Relaxed crystal structures

Sr2BN2Br (R-3m), relaxed in r2SCAN+rVV10:
{"group": "R-3m", "cell": {"a": 4.103, "c": 26.419}, "sites": [["Sr", "6c", 0, 0, 0.2516], ["B", "3a", 0, 0, 0], ["N", "6c", 0, 0, 0.0508], ["Br", "3b", 0, 0, 0.5]]}

Sr2BN2I (P63/mmc), relaxed in r2SCAN+rVV10:
{"group": "P6_3/mmc", "cell": {"a": 4.14, "c": 18.635}, "sites": [["Sr", "4f", "1/3", "2/3", 0.1337], ["B", "2d", "1/3", "2/3", 0.75], ["N", "4f", "1/3", "2/3", 0.6779], ["I", "2a", 0, 0, 0]]}

Sr2BN2I (P-6m2), relaxed in r2SCAN+rVV10:
{"group": "P-6m2", "cell": {"a": 4.138, "c": 9.327}, "sites": [["Sr", "2g", 0, 0, 0.2324], ["B", "1c", "1/3", "2/3", 0], ["N", "2h", "1/3", "2/3", 0.1441], ["I", "1f", "2/3", "1/3", 0.5]]}
